Relaxed crystal structures

ScTaN2 (R-3m), no spin, relaxed in r2SCAN:
{"group": "R-3m", "cell": {"a": 3.113, "c": 15.47}, "sites": [["Sc", "3a", 0, 0, 0], ["Ta", "3b", 0, 0, 0.5], ["N", "6c", 0, 0, 0.2481]]}

ScTiN2 (C2/m), no spin, relaxed in r2SCAN:
{"group": "C2/m", "cell": {"a": 10.199, "b": 3.076, "c": 5.341, "beta": 100.14}, "sites": [["Sc", "4i", 0.3743, 0, 0.1251], ["Ti", "4i", 0.1236, 0, 0.3795], ["N", "2a", 0, 0, 0], ["N", "2d", 0, 0.5, 0.5], ["N", "4i", 0.2523, 0, 0.7355]]}
